Relaxed surfaces of CdGaON (Pca21)

Miller indices refer to the conventional cell with roughly a = 5.8 Å, b = 7.0 Å, c = 5.3 Å. A slab's termination, or an adsorbate's site, needn't be the most stable one. Unless it was free, the lattice is the bulk crystal's, which may come from another functional.

A (010) slab (8 Cd, 8 Ga, 8 N and 8 O atoms), relaxed in r2SCAN:
32
Lattice="5.3472 0 0 0 5.8029 0 0 0 26.2166" pbc="T T F"
O 2.294 0.293 7.206
O 4.968 2.608 7.206
Cd 0.134 0.506 7.329
Cd 2.808 2.396 7.329
Ga 0.041 3.414 8.876
Ga 2.715 5.291 8.876
N 1.963 3.518 8.994
N 4.637 5.186 8.994
N 1.96 0.608 10.287
N 4.633 2.294 10.287
Ga 0.034 0.52 10.389
Ga 2.707 2.381 10.389
O 2.264 3.186 12.064
Cd 5.329 3.31 12.097
Cd 2.656 5.395 12.097
O 4.938 5.519 12.064
Cd 5.329 0.408 14.12
Cd 2.656 2.493 14.12
O 2.264 0.284 14.152
O 4.938 2.617 14.152
Ga 0.034 3.421 15.828
Ga 2.707 5.283 15.828
N 1.96 3.509 15.929
N 4.633 5.195 15.929
N 1.963 0.617 17.222
N 4.637 2.285 17.222
Ga 0.041 0.512 17.341
Ga 2.715 2.389 17.341
Cd 0.134 3.407 18.887
Cd 2.808 5.297 18.887
O 2.294 3.195 19.01
O 4.968 5.51 19.01
